Relaxed structures from a DFT study of V on Ru's site at the antiphase boundary on (112) in RuAl (Pm-3m)

They can include metastable forms and reference structures, such as a clean host or a free molecule. Learned potentials proposed many of the starting structures, and made any amorphous part.

A guest at one site (Al80Ru79V), relaxed in r2SCAN:
160
Lattice="8.4377 0 0 0 10.334 0 0 -1.3438 24.4593" pbc="T T T"
Al 2.101 1.098 0.569
Al 6.326 1.098 0.569
Ru 2.109 3.683 0.566
Ru 6.318 3.683 0.566
Al 2.101 6.268 0.566
Al 6.326 6.268 0.565
Ru 2.106 8.849 0.571
Ru 6.321 8.849 0.571
Al 8.432 4.571 1.731
Ru 4.214 1.964 1.769
Ru 8.432 1.97 1.785
Al 4.214 4.547 1.79
Ru 4.214 7.132 1.787
Ru 8.432 7.141 1.784
Al 4.214 9.717 1.79
Al 8.432 9.721 1.785
Ru 2.1 0.241 3.005
Ru 6.327 0.241 3.005
Al 2.122 2.82 3.004
Al 6.305 2.82 3.004
Ru 2.102 5.413 2.998
Ru 6.325 5.413 2.998
Al 2.105 7.994 3.015
Al 6.322 7.994 3.015
Ru 8.432 3.73 4.122
Al 4.213 1.114 4.201
Al 8.432 1.12 4.228
Ru 4.214 3.693 4.225
Al 4.214 6.269 4.233
Al 8.432 6.301 4.228
Ru 4.214 8.855 4.225
Ru 8.432 8.877 4.229
Ru 2.109 1.965 5.445
Ru 6.318 1.965 5.445
Al 2.103 4.554 5.441
Al 6.324 4.554 5.441
Ru 2.105 7.135 5.448
Ru 6.322 7.135 5.448
Al 2.077 9.719 5.448
Al 6.35 9.719 5.448
Al 8.432 2.95 6.409
Ru 4.214 0.218 6.606
Al 4.213 2.821 6.674
Ru 4.213 5.379 6.676
Ru 8.432 5.442 6.663
Al 4.213 7.973 6.672
Al 8.432 8.028 6.662
Ru 8.432 0.421 6.843
Al 2.248 1.021 7.872
Al 6.179 1.021 7.872
Ru 1.968 3.574 7.941
Ru 6.459 3.575 7.941
Al 2.111 6.241 7.899
Al 6.316 6.241 7.899
Ru 2.094 8.843 7.873
Ru 6.333 8.843 7.873
V 8.433 2.048 8.812
Al 4.214 9.701 9.043
Ru 4.213 1.979 9.137
Al 4.214 4.542 9.053
Al 8.432 4.686 9.098
Ru 4.214 7.118 9.121
Ru 8.432 7.15 9.128
Al 8.432 9.66 9.098
Al 2.126 2.739 10.328
Al 6.302 2.739 10.328
Al 2.112 7.914 10.256
Al 6.315 7.914 10.256
Ru 2.089 0.189 10.438
Ru 6.338 0.189 10.438
Ru 2.104 5.334 10.464
Ru 6.323 5.334 10.464
Al 8.432 1.128 11.409
Al 4.213 1.095 11.467
Ru 8.432 3.671 11.519
Al 4.213 6.277 11.452
Al 8.432 6.282 11.459
Ru 4.213 8.864 11.54
Ru 4.214 3.7 11.559
Ru 8.432 8.871 11.557
Ru 2.099 4.056 12.847
Ru 6.328 4.056 12.847
Ru 2.106 9.227 12.831
Ru 6.321 9.227 12.831
Al 2.095 1.473 12.943
Al 6.332 1.473 12.943
Al 2.106 6.643 12.94
Al 6.321 6.643 12.94
Ru 4.214 2.406 13.93
Ru 8.432 2.415 13.927
Ru 4.213 7.579 13.926
Ru 8.432 7.576 13.928
Al 4.214 -0.171 14.137
Al 8.432 -0.169 14.13
Al 4.213 4.997 14.139
Al 8.432 4.996 14.137
Ru 2.103 0.61 15.264
Ru 6.324 0.61 15.264
Al 2.104 3.187 15.333
Al 6.323 3.187 15.333
Ru 2.104 5.778 15.264
Ru 6.323 5.778 15.264
Al 2.105 8.356 15.328
Al 6.322 8.356 15.328
Al 4.214 1.484 16.49
Al 8.432 1.484 16.488
Ru 4.214 4.055 16.514
Ru 8.432 4.056 16.514
Al 4.214 6.651 16.488
Al 8.432 6.652 16.489
Ru 4.214 9.222 16.514
Ru 8.432 9.222 16.511
Al 2.104 -0.253 17.716
Al 6.323 -0.253 17.716
Ru 2.104 2.323 17.73
Ru 6.323 2.323 17.73
Al 2.104 4.913 17.716
Al 6.323 4.913 17.716
Ru 2.105 7.492 17.728
Ru 6.322 7.492 17.728
Ru 4.214 0.608 18.941
Ru 8.432 0.609 18.939
Al 4.214 3.191 18.938
Al 8.432 3.193 18.939
Ru 4.214 5.777 18.94
Ru 8.432 5.778 18.937
Al 4.214 8.359 18.94
Al 8.432 8.36 18.938
Ru 2.104 -1.105 20.16
Ru 6.323 -1.105 20.16
Al 2.104 1.477 20.159
Al 6.323 1.477 20.159
Ru 2.105 4.063 20.158
Ru 6.322 4.063 20.158
Al 2.104 6.644 20.158
Al 6.323 6.644 20.158
Al 4.214 -0.24 21.375
Al 8.432 -0.239 21.373
Ru 4.214 2.344 21.372
Ru 8.432 2.345 21.374
Al 4.214 4.927 21.375
Al 8.432 4.931 21.366
Ru 4.214 7.51 21.374
Ru 8.432 7.512 21.374
Ru 2.103 0.619 22.592
Ru 6.324 0.619 22.592
Al 2.107 3.203 22.592
Al 6.32 3.203 22.592
Ru 2.104 5.788 22.591
Ru 6.323 5.788 22.591
Al 2.104 8.37 22.595
Al 6.323 8.37 22.595
Ru 4.214 -1.103 23.81
Ru 8.432 -1.101 23.807
Al 4.214 1.483 23.8
Al 8.432 1.485 23.809
Ru 4.214 4.067 23.811
Ru 8.432 4.073 23.792
Al 4.214 6.649 23.809
Al 8.432 6.653 23.81

A guest at one site (Al80Ru79V), relaxed in r2SCAN:
160
Lattice="8.4377 0 0 0 10.334 0 0 -1.3438 24.4593" pbc="T T T"
Al 6.193 1.006 0.469
Al 2.129 1.09 0.559
Ru 2.048 3.645 0.598
Al 6.323 6.236 0.567
Al 2.113 6.261 0.571
Ru 2.114 8.847 0.563
Ru 6.326 8.827 0.571
Ru 6.489 3.538 0.677
Ru 4.216 1.961 1.783
V 8.246 2.039 1.799
Al 4.219 4.537 1.782
Al 0.038 4.691 1.788
Ru 4.219 7.129 1.785
Ru 8.429 7.158 1.788
Al 0.021 9.657 1.78
Al 4.219 9.718 1.789
Ru 6.436 0.359 2.932
Ru 2.063 0.278 2.985
Al 2.156 2.835 3.022
Ru 2.121 5.415 3.017
Ru 6.325 5.422 3.004
Al 2.117 8.003 3.006
Al 6.315 8.023 3.013
Al 6.156 2.897 3.131
Ru 8.413 3.605 4.1
Al 4.216 1.114 4.219
Al 4.221 6.307 4.22
Al 8.435 6.26 4.225
Ru 8.436 8.846 4.223
Ru 4.218 8.882 4.218
Al 0.02 1.061 4.328
Ru 4.163 3.729 4.274
Ru 2.111 1.979 5.45
Al 2.049 4.563 5.449
Al 6.331 4.561 5.441
Ru 2.103 7.145 5.444
Ru 6.321 7.147 5.443
Al 2.103 9.73 5.441
Al 6.327 9.732 5.423
Ru 6.324 1.969 5.462
Ru 8.428 0.247 6.693
Ru 4.213 0.256 6.653
Al 4.214 2.828 6.687
Al 8.434 2.838 6.652
Ru 4.204 5.423 6.65
Ru 8.421 5.423 6.657
Al 4.212 8.006 6.662
Al 8.432 7.997 6.665
Al 2.109 1.101 7.896
Al 6.311 1.101 7.904
Ru 2.1 3.698 7.875
Ru 6.322 3.7 7.872
Al 2.1 6.268 7.891
Al 6.312 6.27 7.891
Ru 2.1 8.862 7.874
Ru 6.322 8.864 7.869
Ru 4.208 1.974 9.134
Ru 8.43 1.971 9.119
Al 4.211 4.562 9.054
Al 8.429 4.558 9.056
Ru 4.208 7.14 9.122
Ru 8.427 7.134 9.12
Al 4.21 9.729 9.052
Al 8.43 9.719 9.074
Al 6.322 2.755 10.248
Al 2.098 7.919 10.248
Al 6.32 7.921 10.245
Al 2.097 2.754 10.251
Ru 2.102 0.172 10.457
Ru 6.318 0.172 10.457
Ru 2.101 5.339 10.455
Ru 6.32 5.34 10.456
Al 8.429 1.103 11.446
Al 4.21 6.27 11.448
Al 8.429 6.269 11.447
Al 4.21 1.102 11.455
Ru 4.21 3.692 11.55
Ru 4.21 8.857 11.549
Ru 8.428 3.691 11.551
Ru 8.428 8.855 11.553
Ru 2.101 4.06 12.833
Ru 6.319 4.06 12.833
Ru 2.101 9.228 12.834
Ru 6.319 9.227 12.834
Al 2.099 1.482 12.936
Al 6.322 1.482 12.936
Al 2.101 6.649 12.935
Al 6.32 6.649 12.934
Ru 4.21 2.413 13.928
Ru 8.429 2.413 13.931
Ru 4.21 7.58 13.928
Ru 8.429 7.58 13.93
Al 4.21 -0.169 14.135
Al 8.429 -0.168 14.134
Al 4.21 4.999 14.134
Al 8.43 5.001 14.129
Ru 2.101 0.611 15.261
Ru 6.32 0.611 15.261
Al 2.102 3.19 15.327
Al 6.318 3.189 15.327
Ru 2.101 5.778 15.261
Ru 6.321 5.778 15.26
Al 2.102 8.355 15.328
Al 6.319 8.355 15.328
Al 4.211 1.485 16.482
Al 8.429 1.482 16.488
Ru 4.211 4.055 16.512
Ru 8.429 4.056 16.505
Al 4.211 6.65 16.486
Al 8.43 6.65 16.487
Ru 4.211 9.221 16.512
Ru 8.429 9.22 16.509
Al 2.099 -0.256 17.711
Al 6.323 -0.256 17.714
Ru 2.104 2.323 17.726
Ru 6.318 2.323 17.726
Al 2.1 4.912 17.712
Al 6.32 4.912 17.715
Ru 2.103 7.488 17.728
Ru 6.32 7.488 17.727
Ru 4.211 0.608 18.926
Ru 8.432 0.607 18.94
Al 4.211 3.19 18.941
Al 8.431 3.198 18.916
Ru 4.209 5.774 18.938
Ru 8.428 5.776 18.936
Al 4.212 8.358 18.939
Al 8.431 8.358 18.935
Ru 2.101 -1.108 20.153
Al 2.112 1.474 20.156
Al 6.314 1.47 20.153
Ru 2.102 4.061 20.156
Ru 6.322 4.056 20.159
Al 2.099 6.641 20.161
Al 6.316 6.638 20.161
Ru 6.325 9.223 20.156
Ru 8.431 2.356 21.33
Al 4.22 -0.238 21.354
Al 8.434 -0.242 21.382
Ru 4.216 2.346 21.378
Al 4.213 4.922 21.379
Al 8.431 4.934 21.375
Ru 4.206 7.509 21.374
Ru 8.423 7.51 21.366
Ru 2.122 0.61 22.582
Ru 6.322 0.622 22.584
Al 2.105 3.194 22.599
Al 6.331 3.19 22.615
Ru 2.105 5.78 22.589
Ru 6.319 5.777 22.592
Al 2.06 8.359 22.587
Al 6.328 8.362 22.594
Al 0.034 1.511 23.683
Ru 4.17 -1.134 23.768
Al 4.22 1.475 23.824
Ru 4.222 4.037 23.817
Ru 8.434 4.069 23.804
Al 4.217 6.622 23.811
Al 8.436 6.662 23.8
Ru 8.419 -1.043 23.88

A guest at one site (Al80Ru79V), relaxed in r2SCAN:
160
Lattice="8.4377 0 0 0 10.334 0 0 -1.3438 24.4593" pbc="T T T"
Al 2.061 0.976 0.55
Al 6.317 1.119 0.568
V 2.285 3.638 0.621
Ru 6.32 3.69 0.566
Al 2.08 6.343 0.56
Al 6.32 6.273 0.563
Ru 2.107 8.838 0.567
Ru 6.318 8.862 0.567
Ru 4.037 2.129 1.678
Ru 0.056 2.014 1.757
Al 8.389 4.569 1.793
Ru 8.425 7.142 1.789
Ru 4.21 7.165 1.783
Al 8.423 9.729 1.778
Al 4.214 9.757 1.781
Al 4.365 4.658 1.88
Ru 2.12 5.334 2.904
Ru 2.102 0.241 3.004
Ru 6.314 0.277 2.991
Al 6.317 2.839 2.99
Al 2.1 7.98 3.011
Al 6.321 8.027 3
Ru 6.369 5.451 3.05
Al 2.062 2.787 3.156
Al 4.206 1.126 4.199
Al 8.43 1.121 4.215
Ru 4.213 3.694 4.223
Ru 8.414 3.706 4.229
Al 0.045 6.291 4.222
Al 4.204 6.288 4.216
Ru 4.217 8.871 4.216
Ru 8.432 8.869 4.219
Ru 6.321 1.976 5.434
Al 2.103 4.565 5.428
Ru 2.114 7.146 5.445
Ru 6.331 7.148 5.437
Al 2.105 9.721 5.436
Al 6.323 9.737 5.431
Ru 2.106 1.962 5.497
Al 6.315 4.559 5.461
Ru 4.214 0.271 6.648
Ru 8.435 0.267 6.652
Al 8.421 2.847 6.667
Al 4.227 2.851 6.668
Ru 4.212 5.44 6.651
Ru 8.435 5.436 6.653
Al 0 8.013 6.659
Al 4.221 8.016 6.659
Al 2.105 1.095 7.92
Al 6.325 1.11 7.887
Ru 2.105 3.703 7.864
Ru 6.326 3.705 7.881
Al 2.106 6.273 7.894
Al 6.324 6.275 7.89
Ru 2.108 8.866 7.867
Ru 6.327 8.871 7.865
Al 4.213 4.573 9.05
Al 4.216 9.737 9.048
Al 8.436 9.737 9.05
Ru 4.218 1.982 9.119
Ru 8.433 1.982 9.121
Al 0 4.572 9.052
Ru 4.217 7.151 9.118
Ru 8.434 7.151 9.118
Al 2.107 2.763 10.244
Al 2.107 7.929 10.244
Al 6.325 7.928 10.245
Al 6.325 2.759 10.252
Ru 6.326 0.179 10.447
Ru 2.107 0.179 10.453
Ru 2.107 5.348 10.452
Ru 6.325 5.347 10.45
Al 4.217 1.112 11.444
Al 8.435 1.111 11.444
Al 4.218 6.28 11.443
Al 8.433 6.28 11.443
Ru 4.215 3.7 11.545
Ru 8.437 3.7 11.545
Ru 4.216 8.867 11.545
Ru 8.435 8.867 11.546
Ru 2.107 4.065 12.83
Ru 6.326 4.066 12.828
Ru 2.107 9.231 12.831
Ru 6.326 9.233 12.827
Al 2.107 1.485 12.93
Al 6.326 1.486 12.932
Al 2.107 6.653 12.927
Al 6.326 6.653 12.932
Ru 4.216 2.418 13.924
Ru 8.435 2.418 13.924
Ru 4.216 7.585 13.923
Ru 8.435 7.585 13.923
Al 4.217 -0.164 14.129
Al 8.435 -0.164 14.129
Al 4.218 5.005 14.127
Al 8.434 5.005 14.128
Ru 2.108 0.616 15.256
Ru 6.326 0.616 15.256
Al 2.107 3.193 15.325
Al 6.326 3.195 15.318
Ru 2.108 5.783 15.253
Ru 6.326 5.785 15.258
Al 2.107 8.361 15.324
Al 6.326 8.361 15.322
Al 0 1.488 16.48
Al 4.215 1.487 16.483
Ru 4.218 4.06 16.503
Ru 8.434 4.06 16.505
Al 0 6.655 16.481
Al 4.217 6.655 16.484
Ru 4.217 9.224 16.505
Ru 8.434 9.225 16.506
Al 2.107 -0.249 17.707
Al 6.325 -0.247 17.709
Ru 2.106 2.327 17.726
Ru 6.328 2.331 17.713
Al 2.107 4.924 17.694
Al 6.325 4.919 17.71
Ru 2.108 7.497 17.722
Ru 6.328 7.496 17.724
Ru 0 0.613 18.928
Ru 4.214 0.609 18.932
Al 4.223 3.194 18.923
Al 8.429 3.196 18.933
Ru 4.216 5.778 18.935
Ru 8.435 5.781 18.931
Al 0.001 8.364 18.936
Al 4.221 8.361 18.935
Ru 2.115 -1.1 20.149
Al 6.323 1.488 20.136
Ru 2.109 4.077 20.122
Ru 6.331 -1.097 20.153
Al 2.103 1.478 20.168
Ru 6.322 4.073 20.154
Al 6.324 6.647 20.159
Al 2.105 6.654 20.155
Ru 4.214 2.355 21.349
Al 0.042 -0.24 21.361
Al 4.207 -0.238 21.369
Ru 8.425 2.345 21.363
Al 4.21 4.925 21.391
Al 8.434 4.926 21.373
Ru 4.215 7.51 21.368
Ru 8.432 7.511 21.367
Ru 6.368 0.592 22.544
Al 2.084 3.241 22.506
Al 6.32 3.204 22.596
Ru 2.101 5.799 22.583
Ru 6.319 5.77 22.591
Al 6.314 8.349 22.59
Al 2.102 8.387 22.586
Ru 2.119 0.688 22.679
Al 4.355 1.425 23.683
Ru 4.212 -1.106 23.806
Ru 8.414 -1.103 23.791
Al 8.397 1.479 23.792
Ru 0.034 4.036 23.826
Al 4.219 6.629 23.799
Al 8.422 6.645 23.807
Ru 4.112 3.968 23.877
